Relaxed structures from a DFT study of interstitial O at the (112)[1-10] symmetric tilt grain boundary in C11b WSi2

They can include metastable forms and reference structures, such as a clean host or a free molecule. Learned potentials proposed many of the starting structures, and made any amorphous part.

A periodic cell (OSi112W56), relaxed in r2SCAN with the first 20 atoms held:
169
Lattice="9.0838 0 0 4.5419 9.0292 0 0 0 28.2656" pbc="T T T"
W 1.135 0.499 0
W 5.677 0.499 0
W 5.677 5.014 0
W 10.219 5.014 0
Si 3.406 3.992 1.119
Si 7.948 3.992 1.119
Si 7.948 8.506 1.119
Si 12.49 8.506 1.119
Si 5.677 2.716 1.341
Si 10.219 2.716 1.341
Si 5.677 7.231 1.341
Si 10.219 7.231 1.341
Si 5.677 2.716 26.925
Si 10.219 2.716 26.925
Si 5.677 7.231 26.925
Si 10.219 7.231 26.925
Si 3.406 3.992 27.147
Si 7.948 3.992 27.147
Si 7.948 8.506 27.147
Si 12.49 8.506 27.147
W 3.385 1.676 2.204
W 7.928 1.676 2.204
W 3.386 6.191 2.204
W 7.927 6.191 2.205
Si 1.113 0.537 2.755
Si 5.655 0.537 2.754
Si 5.655 5.051 2.755
Si 10.197 5.051 2.754
Si 3.376 3.939 3.548
Si 7.918 3.94 3.548
Si 7.918 8.454 3.549
Si 12.46 8.454 3.548
W 5.645 2.802 4.085
W 10.186 2.802 4.086
W 5.644 7.317 4.086
W 10.187 7.317 4.084
Si 3.368 1.68 4.748
Si 7.911 1.68 4.747
Si 3.369 6.195 4.747
Si 7.91 6.195 4.748
Si 1.092 0.54 5.41
Si 5.634 0.54 5.407
Si 5.634 5.054 5.408
Si 10.175 5.054 5.408
W 3.357 3.939 6.087
W 7.9 3.939 6.086
W 7.9 8.453 6.088
W 12.441 8.454 6.086
Si 5.625 2.817 6.701
Si 10.167 2.816 6.704
Si 5.625 7.332 6.704
Si 10.166 7.33 6.7
Si 3.346 1.678 7.396
Si 7.89 1.68 7.394
Si 3.348 6.193 7.392
Si 7.888 6.192 7.396
W 1.075 0.555 8.005
W 5.613 0.555 8
W 5.613 5.07 8.003
W 10.158 5.07 8.004
Si 3.339 3.954 8.689
Si 7.881 3.956 8.691
Si 7.879 8.469 8.695
Si 12.423 8.471 8.687
Si 5.605 2.813 9.343
Si 10.141 7.329 9.339
Si 10.144 2.812 9.355
Si 5.605 7.33 9.353
W 3.325 1.691 10.005
W 7.874 1.695 9.986
W 3.325 6.206 9.995
W 7.869 6.202 10.003
Si 5.594 0.555 10.549
Si 1.054 0.554 10.57
Si 5.604 5.066 10.56
Si 10.132 5.068 10.551
Si 3.315 3.949 11.336
Si 7.857 3.959 11.347
Si 12.396 8.484 11.329
Si 7.854 8.474 11.357
W 5.592 2.809 11.872
W 10.129 2.814 11.905
W 5.585 7.328 11.88
W 10.116 7.33 11.867
Si 3.296 6.305 12.7
Si 3.302 1.744 12.756
Si 7.852 1.797 12.756
Si 7.842 6.3 12.767
Si 0.985 0.482 13.036
Si 5.568 0.504 12.982
Si 5.501 4.97 13.008
Si 10.121 5.026 12.98
W 3.255 3.952 14.028
W 12.238 8.584 13.996
W 7.88 4.022 14.112
W 7.901 8.508 14.13
O 4.927 6.373 15.063
Si 5.636 0.521 15.248
Si 10.143 4.966 15.243
Si 3.213 6.267 15.207
Si 1.098 0.447 15.287
Si 5.888 5.003 15.329
Si 7.933 1.77 15.44
Si 3.405 1.792 15.457
Si 8.018 6.312 15.503
W 10.275 7.336 16.334
W 5.714 2.824 16.366
W 10.246 2.805 16.356
W 5.933 7.358 16.544
Si 3.443 3.997 16.845
Si 12.612 8.446 16.839
Si 8.009 3.945 16.948
Si 8.055 8.529 16.941
Si 1.239 0.561 17.736
Si 5.76 0.57 17.691
Si 5.74 5.087 17.723
Si 10.296 5.082 17.693
W 8.011 1.692 18.242
W 3.483 1.724 18.258
W 3.48 6.225 18.261
W 8.042 6.216 18.288
Si 5.741 2.828 18.909
Si 10.282 2.827 18.906
Si 10.296 7.341 18.899
Si 5.753 7.348 19.007
Si 3.47 3.975 19.558
Si 8.012 3.966 19.574
Si 8.024 8.497 19.582
Si 12.554 8.481 19.558
W 1.196 0.575 20.282
W 5.74 0.57 20.252
W 5.737 5.08 20.266
W 10.279 5.081 20.26
Si 3.464 1.696 20.869
Si 8.004 1.688 20.863
Si 3.459 6.206 20.86
Si 8.008 6.206 20.879
Si 5.727 2.823 21.564
Si 10.27 2.831 21.563
Si 5.728 7.342 21.582
Si 10.271 7.342 21.557
W 3.455 3.95 22.175
W 7.993 3.949 22.176
W 7.997 8.466 22.184
W 12.536 8.464 22.177
Si 5.72 0.548 22.853
Si 1.177 0.552 22.865
Si 5.718 5.062 22.86
Si 10.262 5.064 22.854
Si 3.444 1.689 23.518
Si 7.984 1.687 23.517
Si 3.442 6.203 23.516
Si 7.985 6.202 23.52
W 5.709 2.809 24.179
W 10.25 2.809 24.181
W 5.708 7.323 24.185
W 10.251 7.323 24.179
Si 3.435 3.946 24.716
Si 7.978 3.945 24.717
Si 7.979 8.461 24.719
Si 12.518 8.46 24.716
Si 1.157 0.541 25.513
Si 5.699 0.541 25.509
Si 5.699 5.054 25.512
Si 10.241 5.056 25.509
W 3.427 1.679 26.063
W 7.968 1.679 26.062
W 3.426 6.193 26.061
W 7.969 6.194 26.062

A periodic cell (OSi112W56), relaxed in r2SCAN with the first 20 atoms held:
169
Lattice="9.0838 0 0 4.5419 9.0292 0 0 0 28.2656" pbc="T T T"
W 1.135 0.499 0
W 5.677 0.499 0
W 5.677 5.014 0
W 10.219 5.014 0
Si 3.406 3.992 1.119
Si 7.948 3.992 1.119
Si 7.948 8.506 1.119
Si 12.49 8.506 1.119
Si 5.677 2.716 1.341
Si 10.219 2.716 1.341
Si 5.677 7.231 1.341
Si 10.219 7.231 1.341
Si 5.677 2.716 26.925
Si 10.219 2.716 26.925
Si 5.677 7.231 26.925
Si 10.219 7.231 26.925
Si 3.406 3.992 27.147
Si 7.948 3.992 27.147
Si 7.948 8.506 27.147
Si 12.49 8.506 27.147
W 3.385 1.679 2.203
W 7.928 1.679 2.205
W 3.385 6.194 2.203
W 7.928 6.194 2.204
Si 1.113 0.541 2.757
Si 5.655 0.54 2.754
Si 5.655 5.056 2.753
Si 10.197 5.055 2.757
Si 3.375 3.946 3.547
Si 7.919 3.945 3.55
Si 7.917 8.46 3.549
Si 12.46 8.46 3.55
W 5.645 2.808 4.08
W 10.186 2.808 4.086
W 5.645 7.324 4.085
W 10.186 7.323 4.087
Si 3.368 1.688 4.746
Si 3.368 6.204 4.747
Si 7.911 6.202 4.749
Si 7.911 1.688 4.75
Si 1.091 0.549 5.412
Si 5.635 0.547 5.406
Si 5.634 5.066 5.401
Si 10.175 5.063 5.413
W 7.9 3.949 6.089
W 3.356 3.951 6.082
W 7.902 8.464 6.09
W 12.44 8.464 6.091
Si 5.625 2.827 6.684
Si 10.166 2.828 6.71
Si 5.624 7.345 6.703
Si 10.167 7.338 6.703
Si 3.344 1.691 7.387
Si 7.894 1.691 7.406
Si 3.347 6.211 7.397
Si 7.891 6.203 7.404
W 1.073 0.566 8.006
W 5.616 0.565 8
W 5.615 5.09 7.984
W 10.155 5.085 8.014
Si 3.329 3.982 8.684
Si 7.883 3.966 8.707
Si 7.882 8.48 8.692
Si 12.424 8.489 8.709
Si 5.599 2.833 9.259
Si 10.139 2.826 9.367
Si 5.611 7.342 9.36
Si 10.153 7.343 9.358
W 3.31 1.702 9.978
W 7.872 1.71 10.006
W 3.327 6.239 10.008
W 7.883 6.206 10.024
Si 5.612 0.573 10.543
Si 5.571 5.075 10.53
Si 1.056 0.567 10.573
Si 10.134 5.085 10.575
Si 3.296 4.014 11.325
Si 7.885 8.459 11.318
Si 7.823 3.932 11.427
Si 12.45 8.512 11.421
W 5.418 2.843 11.721
W 10.16 2.822 11.932
W 5.648 7.32 11.911
W 10.18 7.339 11.901
Si 3.334 1.798 12.762
Si 3.405 6.307 12.809
Si 7.96 6.285 12.825
Si 5.463 0.488 12.937
Si 1.208 0.451 13.023
Si 5.711 4.961 12.979
Si 10.257 5.035 13.018
Si 8.138 1.752 13.057
O 6.424 1.859 13.204
W 3.449 3.993 14.136
W 8.012 8.537 14.153
W 12.637 8.466 14.237
W 8.196 4.069 14.269
Si 5.824 4.997 15.23
Si 1.23 0.511 15.286
Si 5.85 0.455 15.258
Si 10.324 5.019 15.284
Si 3.509 1.785 15.498
Si 3.507 6.259 15.509
Si 8.041 6.311 15.51
Si 8.055 1.791 15.565
W 5.766 2.813 16.386
W 10.319 2.816 16.398
W 5.764 7.329 16.36
W 10.301 7.324 16.393
Si 3.497 3.959 16.909
Si 8.039 3.969 16.937
Si 8.035 8.473 16.919
Si 12.578 8.464 16.93
Si 1.219 0.553 17.715
Si 5.748 0.552 17.706
Si 5.756 5.069 17.695
Si 10.3 5.07 17.716
W 3.483 1.688 18.263
W 8.026 1.691 18.271
W 3.485 6.205 18.26
W 8.02 6.21 18.28
Si 5.746 2.815 18.912
Si 10.294 2.815 18.927
Si 5.749 7.326 18.911
Si 10.289 7.328 18.923
Si 3.473 3.954 19.571
Si 8.013 3.957 19.579
Si 8.013 8.47 19.574
Si 12.555 8.468 19.577
W 1.194 0.555 20.262
W 5.739 0.555 20.263
W 5.735 5.069 20.26
W 10.281 5.07 20.265
Si 3.464 1.678 20.87
Si 8.004 1.679 20.874
Si 3.464 6.192 20.87
Si 8.004 6.195 20.872
Si 5.727 2.817 21.562
Si 10.27 2.816 21.565
Si 5.727 7.331 21.562
Si 10.27 7.331 21.565
W 3.453 3.938 22.178
W 7.995 3.939 22.18
W 7.995 8.454 22.179
W 12.537 8.453 22.179
Si 1.178 0.539 22.858
Si 5.719 0.54 22.858
Si 5.719 5.054 22.856
Si 10.261 5.054 22.859
Si 3.443 1.68 23.518
Si 7.985 1.68 23.519
Si 3.443 6.195 23.518
Si 7.984 6.195 23.519
W 5.709 2.802 24.18
W 10.251 2.802 24.181
W 5.709 7.316 24.18
W 10.251 7.317 24.181
Si 3.435 3.94 24.717
Si 7.977 3.94 24.718
Si 7.977 8.455 24.718
Si 12.519 8.454 24.718
Si 1.157 0.537 25.511
Si 5.699 0.537 25.511
Si 5.699 5.052 25.511
Si 10.241 5.052 25.511
W 3.427 1.677 26.061
W 7.968 1.676 26.062
W 3.427 6.191 26.061
W 7.968 6.191 26.062

A periodic cell (OSi112W56), relaxed in r2SCAN with the first 20 atoms held:
169
Lattice="9.0838 0 0 4.5419 9.0292 0 0 0 28.2656" pbc="T T T"
W 1.135 0.499 0
W 5.677 0.499 0
W 5.677 5.014 0
W 10.219 5.014 0
Si 3.406 3.992 1.119
Si 7.948 3.992 1.119
Si 7.948 8.506 1.119
Si 12.49 8.506 1.119
Si 5.677 2.716 1.341
Si 10.219 2.716 1.341
Si 5.677 7.231 1.341
Si 10.219 7.231 1.341
Si 5.677 2.716 26.925
Si 10.219 2.716 26.925
Si 5.677 7.231 26.925
Si 10.219 7.231 26.925
Si 3.406 3.992 27.147
Si 7.948 3.992 27.147
Si 7.948 8.506 27.147
Si 12.49 8.506 27.147
W 3.406 1.678 2.202
W 7.947 1.677 2.203
W 3.406 6.192 2.204
W 7.947 6.192 2.203
Si 1.134 0.539 2.753
Si 5.677 0.539 2.752
Si 5.676 5.054 2.753
Si 10.218 5.054 2.753
Si 3.405 3.943 3.547
Si 7.947 3.943 3.547
Si 7.947 8.457 3.546
Si 12.489 8.457 3.548
W 5.676 2.806 4.083
W 10.218 2.806 4.083
W 5.676 7.32 4.084
W 10.218 7.32 4.084
Si 3.405 1.685 4.743
Si 7.947 1.685 4.745
Si 3.405 6.2 4.746
Si 7.947 6.2 4.745
Si 1.133 0.545 5.406
Si 5.676 0.545 5.404
Si 5.675 5.06 5.405
Si 10.218 5.06 5.406
W 3.404 3.946 6.085
W 7.946 3.946 6.085
W 7.946 8.459 6.083
W 12.488 8.46 6.087
Si 5.676 2.825 6.696
Si 10.217 2.824 6.698
Si 5.675 7.339 6.699
Si 10.217 7.338 6.698
Si 3.404 1.683 7.381
Si 7.946 1.686 7.392
Si 3.403 6.202 7.396
Si 7.944 6.2 7.392
W 1.134 0.564 8.001
W 5.675 0.564 7.998
W 5.673 5.082 8.001
W 10.218 5.081 8.003
Si 3.403 3.972 8.689
Si 7.946 3.966 8.684
Si 7.944 8.476 8.681
Si 12.488 8.478 8.691
Si 5.677 2.827 9.33
Si 10.214 2.828 9.338
Si 10.213 7.338 9.342
Si 5.67 7.339 9.351
W 3.401 1.703 9.98
W 7.952 1.704 9.996
W 3.4 6.219 10.014
W 7.94 6.22 9.997
Si 5.688 0.563 10.545
Si 1.118 0.567 10.554
Si 5.671 5.082 10.557
Si 10.213 5.084 10.557
Si 7.944 3.977 11.328
Si 7.937 8.451 11.33
Si 3.406 3.964 11.376
Si 12.479 8.493 11.351
W 5.71 2.826 11.838
W 10.207 2.835 11.871
W 5.664 7.349 11.902
W 10.198 7.356 11.884
Si 3.391 1.669 12.571
Si 7.944 1.803 12.773
Si 7.92 6.303 12.785
Si 3.376 6.352 12.774
Si 1.151 0.529 13.01
Si 5.677 0.518 13.001
Si 5.639 5.024 13.004
Si 10.157 5.048 12.996
O 3.642 2.264 14.132
W 7.911 4.021 14.133
W 3.212 4.215 14.132
W 7.95 8.454 14.133
W 12.481 8.558 14.133
Si 1.152 0.53 15.256
Si 5.677 0.518 15.265
Si 5.64 5.024 15.261
Si 10.157 5.048 15.27
Si 7.944 1.802 15.492
Si 7.921 6.303 15.48
Si 3.376 6.352 15.491
Si 3.392 1.67 15.694
W 5.71 2.826 16.428
W 10.207 2.835 16.394
W 5.664 7.349 16.363
W 10.198 7.356 16.382
Si 3.406 3.964 16.89
Si 7.944 3.977 16.938
Si 7.937 8.451 16.936
Si 12.479 8.493 16.915
Si 1.118 0.567 17.712
Si 5.688 0.563 17.72
Si 5.671 5.082 17.709
Si 10.213 5.084 17.708
W 3.401 1.703 18.286
W 7.952 1.704 18.27
W 3.4 6.219 18.251
W 7.941 6.22 18.268
Si 5.677 2.827 18.936
Si 10.214 2.828 18.928
Si 5.67 7.339 18.914
Si 10.214 7.338 18.923
Si 3.403 3.972 19.577
Si 7.946 3.966 19.581
Si 7.944 8.477 19.584
Si 12.488 8.478 19.575
W 1.134 0.564 20.265
W 5.675 0.564 20.268
W 5.673 5.082 20.265
W 10.218 5.081 20.263
Si 3.404 1.683 20.885
Si 7.946 1.686 20.874
Si 3.403 6.203 20.87
Si 7.944 6.2 20.874
Si 5.676 2.825 21.569
Si 10.217 2.824 21.567
Si 5.675 7.339 21.566
Si 10.217 7.338 21.568
W 3.404 3.946 22.18
W 7.947 3.946 22.18
W 7.946 8.459 22.182
W 12.488 8.46 22.178
Si 1.133 0.545 22.86
Si 5.676 0.545 22.861
Si 5.675 5.06 22.86
Si 10.218 5.06 22.86
Si 3.405 1.686 23.523
Si 7.947 1.685 23.521
Si 3.405 6.2 23.52
Si 7.947 6.2 23.521
W 5.676 2.806 24.183
W 10.218 2.806 24.182
W 5.676 7.32 24.181
W 10.218 7.32 24.181
Si 3.405 3.943 24.719
Si 7.947 3.943 24.719
Si 7.947 8.457 24.72
Si 12.489 8.457 24.718
Si 1.134 0.539 25.513
Si 5.677 0.539 25.513
Si 5.676 5.054 25.513
Si 10.218 5.054 25.513
W 3.405 1.678 26.063
W 7.947 1.677 26.063
W 3.405 6.193 26.062
W 7.947 6.193 26.063

A periodic cell (OSi112W56), relaxed in r2SCAN with the first 20 atoms held:
169
Lattice="9.0838 0 0 4.5419 9.0292 0 0 0 28.2656" pbc="T T T"
W 1.135 0.499 0
W 5.677 0.499 0
W 5.677 5.014 0
W 10.219 5.014 0
Si 3.406 3.992 1.119
Si 7.948 3.992 1.119
Si 7.948 8.506 1.119
Si 12.49 8.506 1.119
Si 5.677 2.716 1.341
Si 10.219 2.716 1.341
Si 5.677 7.231 1.341
Si 10.219 7.231 1.341
Si 5.677 2.716 26.925
Si 10.219 2.716 26.925
Si 5.677 7.231 26.925
Si 10.219 7.231 26.925
Si 3.406 3.992 27.147
Si 7.948 3.992 27.147
Si 7.948 8.506 27.147
Si 12.49 8.506 27.147
W 3.427 1.679 2.203
W 7.968 1.679 2.204
W 3.426 6.193 2.205
W 7.969 6.194 2.203
Si 1.157 0.541 2.753
Si 5.7 0.541 2.757
Si 5.699 5.054 2.754
Si 10.241 5.056 2.756
Si 3.436 3.946 3.55
Si 7.978 3.945 3.549
Si 7.979 8.461 3.547
Si 12.518 8.46 3.55
W 5.71 2.809 4.086
W 10.251 2.809 4.085
W 5.709 7.323 4.08
W 10.252 7.323 4.086
Si 3.444 1.689 4.747
Si 7.985 1.687 4.749
Si 3.443 6.203 4.75
Si 7.986 6.202 4.746
Si 5.721 0.549 5.413
Si 1.178 0.552 5.401
Si 5.719 5.062 5.406
Si 10.263 5.064 5.411
W 7.994 3.949 6.09
W 3.455 3.95 6.091
W 7.997 8.466 6.082
W 12.537 8.464 6.089
Si 5.728 2.823 6.702
Si 10.271 2.831 6.703
Si 5.728 7.342 6.684
Si 10.272 7.342 6.709
Si 3.465 1.697 7.397
Si 8.005 1.689 7.403
Si 3.46 6.206 7.406
Si 8.009 6.206 7.387
W 1.197 0.576 7.984
W 5.741 0.571 8.013
W 5.738 5.08 8
W 10.28 5.081 8.006
Si 3.47 3.975 8.709
Si 8.013 3.966 8.692
Si 8.025 8.497 8.684
Si 12.555 8.481 8.707
Si 5.754 7.348 9.259
Si 5.742 2.829 9.357
Si 10.283 2.828 9.36
Si 10.297 7.341 9.367
W 3.484 1.724 10.008
W 8.012 1.692 10.024
W 3.481 6.225 10.005
W 8.043 6.217 9.978
Si 1.24 0.561 10.529
Si 5.741 5.088 10.543
Si 5.761 0.57 10.575
Si 10.297 5.082 10.572
Si 8.01 3.945 11.318
Si 8.056 8.529 11.325
Si 3.444 3.997 11.421
Si 12.613 8.447 11.427
W 5.933 7.358 11.722
W 5.715 2.825 11.9
W 10.247 2.805 11.91
W 10.276 7.337 11.932
Si 3.406 1.793 12.809
Si 7.934 1.771 12.825
Si 8.017 6.312 12.763
Si 5.887 5.003 12.938
Si 1.099 0.447 12.979
Si 5.637 0.521 13.018
Si 10.144 4.966 13.023
Si 3.214 6.267 13.057
O 4.927 6.373 13.203
W 7.902 8.508 14.136
W 3.256 3.952 14.238
W 7.88 4.023 14.154
W 12.239 8.584 14.269
Si 0.986 0.482 15.23
Si 5.569 0.504 15.284
Si 5.503 4.969 15.258
Si 10.122 5.026 15.286
Si 3.303 1.744 15.51
Si 7.853 1.797 15.51
Si 7.842 6.3 15.498
Si 3.297 6.305 15.565
W 5.593 2.809 16.394
W 10.13 2.814 16.36
W 5.586 7.327 16.386
W 10.117 7.33 16.398
Si 3.315 3.949 16.93
Si 7.858 3.959 16.919
Si 7.854 8.474 16.909
Si 12.396 8.484 16.937
Si 1.054 0.554 17.695
Si 5.594 0.555 17.716
Si 5.604 5.066 17.707
Si 10.133 5.068 17.715
W 3.325 1.691 18.261
W 7.874 1.695 18.28
W 3.326 6.206 18.271
W 7.869 6.203 18.263
Si 5.605 2.813 18.923
Si 10.144 2.812 18.911
Si 5.606 7.33 18.913
Si 10.142 7.329 18.927
Si 3.339 3.954 19.577
Si 7.881 3.955 19.575
Si 7.879 8.469 19.571
Si 12.423 8.472 19.579
W 1.075 0.555 20.26
W 5.613 0.555 20.266
W 5.613 5.07 20.263
W 10.159 5.07 20.262
Si 3.347 1.678 20.87
Si 7.891 1.68 20.872
Si 3.349 6.193 20.874
Si 7.889 6.192 20.87
Si 5.625 2.817 21.565
Si 10.167 2.816 21.562
Si 5.625 7.332 21.562
Si 10.167 7.33 21.565
W 3.358 3.939 22.179
W 7.9 3.939 22.179
W 7.9 8.453 22.178
W 12.442 8.454 22.18
Si 1.092 0.54 22.856
Si 5.634 0.54 22.859
Si 5.634 5.055 22.858
Si 10.176 5.054 22.858
Si 3.369 1.68 23.518
Si 7.911 1.681 23.519
Si 3.369 6.195 23.519
Si 7.91 6.195 23.518
W 5.645 2.802 24.181
W 10.187 2.802 24.18
W 5.645 7.317 24.18
W 10.187 7.316 24.181
Si 3.376 3.939 24.718
Si 7.918 3.94 24.718
Si 7.918 8.454 24.717
Si 12.46 8.454 24.718
Si 1.113 0.537 25.511
Si 5.655 0.537 25.511
Si 5.655 5.052 25.511
Si 10.197 5.051 25.511
W 3.386 1.676 26.062
W 7.928 1.676 26.062
W 3.386 6.191 26.062
W 7.928 6.191 26.061

A slab (OSi112W56), relaxed in r2SCAN with the first 20 atoms held:
169
Lattice="9.0838 0 0 4.5419 9.0292 0 0 0 40.47" pbc="T T F"
Si 5.676 2.762 17.906
Si 10.218 2.762 17.906
Si 5.676 7.276 17.906
Si 10.218 7.276 17.906
Si 3.405 4.038 18.129
Si 7.947 4.038 18.129
Si 7.947 8.552 18.129
Si 12.489 8.552 18.129
W 1.134 0.542 19.252
W 5.676 0.542 19.252
W 5.676 5.057 19.252
W 10.218 5.057 19.252
Si 3.405 4.036 20.371
Si 7.947 4.036 20.371
Si 7.947 8.551 20.371
Si 12.489 8.551 20.371
Si 5.676 2.761 20.596
Si 10.218 2.761 20.596
Si 5.676 7.275 20.596
Si 10.218 7.275 20.596
O 4.615 1.974 5.832
Si 7.972 2.197 6.498
Si 3.409 6.648 6.536
Si 7.95 6.7 6.508
Si 3.172 1.915 6.607
W 5.677 2.756 7.326
W 10.178 2.857 7.396
W 5.673 7.335 7.37
W 10.225 7.317 7.378
Si 3.369 4.006 7.931
Si 7.943 8.541 7.942
Si 7.922 4.009 7.994
Si 12.485 8.514 7.966
Si 1.104 0.613 8.483
Si 5.707 0.581 8.538
Si 5.665 5.108 8.458
Si 10.217 5.129 8.509
W 3.41 1.746 9.236
W 7.932 1.746 9.263
W 3.408 6.25 9.267
W 7.937 6.264 9.259
Si 5.67 2.864 9.893
Si 10.213 2.858 9.892
Si 5.674 7.369 9.88
Si 10.212 7.361 9.89
Si 3.399 4.002 10.521
Si 7.944 4.003 10.54
Si 7.941 8.517 10.525
Si 12.489 8.509 10.537
W 1.133 0.609 11.204
W 5.672 0.604 11.205
W 5.673 5.12 11.206
W 10.213 5.121 11.216
Si 3.404 1.724 11.843
Si 7.943 1.73 11.841
Si 3.403 6.243 11.843
Si 7.941 6.247 11.841
Si 5.673 2.864 12.526
Si 10.216 2.862 12.53
Si 5.673 7.379 12.527
Si 10.214 7.38 12.531
W 3.403 3.992 13.147
W 7.944 3.993 13.151
W 7.943 8.507 13.15
W 12.487 8.508 13.15
Si 1.131 0.593 13.812
Si 5.674 0.593 13.816
Si 5.674 5.109 13.813
Si 10.215 5.108 13.817
Si 3.403 1.729 14.491
Si 7.945 1.729 14.492
Si 3.404 6.244 14.491
Si 7.944 6.245 14.491
W 5.674 2.854 15.149
W 10.216 2.853 15.15
W 5.674 7.368 15.151
W 10.216 7.369 15.15
Si 3.404 3.989 15.691
Si 7.945 3.99 15.692
Si 7.945 8.504 15.691
Si 12.488 8.504 15.692
Si 1.133 0.586 16.48
Si 5.675 0.587 16.481
Si 5.675 5.101 16.48
Si 10.217 5.101 16.481
W 3.404 1.723 17.039
W 7.946 1.723 17.039
W 3.404 6.237 17.039
W 7.946 6.237 17.039
W 3.405 1.721 21.464
W 7.947 1.721 21.464
W 3.405 6.235 21.464
W 7.947 6.235 21.464
Si 1.134 0.585 22.018
Si 5.676 0.585 22.018
Si 5.676 5.099 22.018
Si 10.217 5.099 22.018
Si 3.404 3.987 22.809
Si 7.946 3.987 22.809
Si 7.946 8.502 22.809
Si 12.488 8.502 22.809
W 5.675 2.852 23.352
W 10.217 2.852 23.352
W 5.675 7.366 23.352
W 10.217 7.366 23.352
Si 3.404 1.73 24.011
Si 7.946 1.73 24.011
Si 3.404 6.245 24.01
Si 7.946 6.245 24.01
Si 1.133 0.592 24.683
Si 5.675 0.592 24.683
Si 5.675 5.106 24.683
Si 10.217 5.106 24.683
W 3.404 3.992 25.355
W 7.945 3.992 25.355
W 7.945 8.507 25.355
W 12.487 8.507 25.355
Si 5.674 2.869 25.975
Si 10.216 2.869 25.975
Si 5.674 7.383 25.975
Si 10.216 7.383 25.975
Si 3.403 1.732 26.66
Si 7.945 1.732 26.66
Si 3.403 6.246 26.66
Si 7.945 6.246 26.66
W 1.132 0.613 27.294
W 5.674 0.613 27.294
W 5.674 5.128 27.294
W 10.216 5.128 27.294
Si 3.403 4.001 27.957
Si 7.945 4.001 27.957
Si 7.945 8.516 27.957
Si 12.487 8.516 27.957
Si 5.674 2.864 28.621
Si 10.216 2.864 28.621
Si 5.674 7.378 28.621
Si 10.216 7.378 28.621
W 3.403 1.742 29.259
W 7.945 1.742 29.259
W 3.403 6.256 29.259
W 7.945 6.256 29.259
Si 1.132 0.618 29.922
Si 5.674 0.618 29.922
Si 5.674 5.133 29.922
Si 10.216 5.133 29.922
Si 3.403 3.991 30.586
Si 7.945 3.991 30.586
Si 7.945 8.506 30.586
Si 12.487 8.506 30.586
W 5.674 2.877 31.201
W 10.216 2.877 31.201
W 5.674 7.392 31.201
W 10.216 7.392 31.201
Si 3.403 1.74 31.984
Si 7.945 1.74 31.984
Si 3.403 6.255 31.984
Si 7.945 6.255 31.984
Si 1.132 0.633 32.477
Si 5.674 0.633 32.477
Si 5.674 5.148 32.477
Si 10.216 5.148 32.477
W 3.403 3.952 33.094
W 7.944 3.952 33.094
W 7.944 8.467 33.094
W 12.486 8.467 33.094
Si 5.673 3.355 33.966
Si 10.215 3.355 33.966
Si 5.674 7.869 33.966
Si 10.215 7.869 33.966
